Relaxed structures: YAg2Si2

One point defect at a time was put into YAg2Si2: Si-on-Ag antisite; Si interstitial; N interstitial. The perfect cell has 25 atoms. Its lattice was held, and the atoms relaxed.

A neutral Si-on-Ag antisite in YAg2Si2 (I4/mmm), 25-atom cell, relaxed in r2SCAN:
{"group": "I-4", "cell": {"a": 9.253, "c": 10.733}, "sites": [["Ag", "2b", 0, 0, 0.5], ["Ag", "8g", 0.1011, 0.6968, 0.9994], ["Ag", "8g", 0.1034, 0.7013, 0.501], ["Si", "2a", 0, 0, 0], ["Si", "4f", 0, 0.5, 0.6436], ["Si", "8g", 0.0962, 0.1994, 0.3533], ["Si", "8g", 0.0969, 0.1948, 0.1388], ["Y", "2c", 0, 0.5, 0.25], ["Y", "8g", 0.1016, 0.2027, 0.7497]]}

A neutral Si-on-Ag antisite in YAg2Si2 (I4/mmm), 25-atom cell, relaxed in PBEsol:
{"group": "I-4", "cell": {"a": 9.169, "c": 10.622}, "sites": [["Ag", "2b", 0, 0, 0.5], ["Ag", "8g", 0.1004, 0.6989, 0.9989], ["Ag", "8g", 0.1028, 0.7005, 0.5009], ["Si", "2a", 0, 0, 0], ["Si", "4f", 0, 0.5, 0.6427], ["Si", "8g", 0.0971, 0.2001, 0.3561], ["Si", "8g", 0.0976, 0.1965, 0.1401], ["Y", "2c", 0, 0.5, 0.25], ["Y", "8g", 0.1008, 0.2013, 0.7502]]}

A neutral Si interstitial in YAg2Si2 (I4/mmm), 25-atom cell, relaxed in r2SCAN:
{"group": "C2/m", "cell": {"a": 13.086, "b": 10.733, "c": 9.253, "beta": 135.0}, "sites": [["Ag", "4g", 0, 0.2451, 0], ["Ag", "8j", 0.1002, 0.258, 0.8022], ["Ag", "8j", 0.2018, 0.2444, 0.601], ["Si", "2b", 0, 0.5, 0], ["Si", "4h", 0, 0.3918, 0.5], ["Si", "8j", 0.0887, 0.1073, 0.2885], ["Si", "8j", 0.209, 0.3917, 0.1076], ["Y", "2c", 0, 0, 0.5], ["Y", "4i", 0.131, 0.5, 0.3761], ["Y", "4i", 0.2014, 0, 0.1029]]}

A neutral Si interstitial in YAg2Si2 (I4/mmm), 25-atom cell, relaxed in PBEsol:
{"group": "C2/m", "cell": {"a": 12.967, "b": 10.622, "c": 9.169, "beta": 135.0}, "sites": [["Ag", "4g", 0, 0.2468, 0], ["Ag", "8j", 0.0999, 0.2585, 0.8024], ["Ag", "8j", 0.2019, 0.2447, 0.6009], ["Si", "2b", 0, 0.5, 0], ["Si", "4h", 0, 0.3909, 0.5], ["Si", "8j", 0.0889, 0.1082, 0.2883], ["Si", "8j", 0.2107, 0.3908, 0.1091], ["Y", "2c", 0, 0, 0.5], ["Y", "4i", 0.1313, 0.5, 0.3764], ["Y", "4i", 0.2012, 0, 0.103]]}

A neutral N interstitial in YAg2Si2 (I4/mmm), 25-atom cell, relaxed in r2SCAN:
26
Lattice="-2.0691 6.2074 5.3666 -6.2074 -2.0691 5.3666 6.2074 2.0691 5.3666" pbc="T T T"
Ag 0.012 1.995 2.52
Ag -2.04 -0.016 2.701
Si -4.095 -0.033 4.243
Y -2.067 2.045 5.383
Y 2.094 2.083 5.383
N 0.01 2.894 5.383
Y -2.066 6.183 5.383
Si -4.095 -0.033 6.522
Si -4.085 4.101 6.518
Si 4.123 4.129 6.519
Si 0.019 4.233 6.575
Ag -2.023 4.105 8.05
Ag -2.04 -0.016 8.065
Ag -4.15 2.047 8.081
Ag 2.058 4.116 8.052
Ag 0.012 1.995 8.245
Ag 0.018 6.266 8.193
Si -2.085 2.06 9.613
Si -6.189 2.164 9.557
Si -2.068 6.136 9.607
Si 2.122 6.17 9.614
Y 0.024 4.121 10.749
Y -4.101 4.15 10.749
Si -2.068 6.136 11.892
Ag 0.018 6.266 13.305
Ag -2.023 4.105 13.449

A neutral N interstitial in YAg2Si2 (I4/mmm), 25-atom cell, relaxed in PBEsol:
26
Lattice="-2.0503 6.1508 5.3109 -6.1508 -2.0503 5.3109 6.1508 2.0503 5.3109" pbc="T T T"
Ag 0.012 1.989 2.509
Ag -2.022 -0.013 2.669
Si -4.058 -0.035 4.189
Y -2.07 2.026 5.327
Y 2.101 2.061 5.327
N 0.012 2.834 5.327
Y -2.041 6.127 5.327
Si -4.058 -0.035 6.465
Si -4.049 4.067 6.462
Si 4.087 4.097 6.462
Si 0.019 4.18 6.519
Ag -2.022 -0.013 7.985
Ag -4.107 2.027 7.99
Ag -2.01 4.073 7.973
Ag 2.044 4.077 7.974
Ag 0.012 1.989 8.145
Ag 0.017 6.198 8.095
Si -6.132 2.13 9.445
Si -2.064 2.046 9.503
Si -2.051 6.094 9.496
Si 2.102 6.117 9.503
Y -4.068 4.112 10.638
Y 0.02 4.086 10.638
Si -2.051 6.094 11.779
Ag 0.017 6.198 13.18
Ag -2.01 4.073 13.303
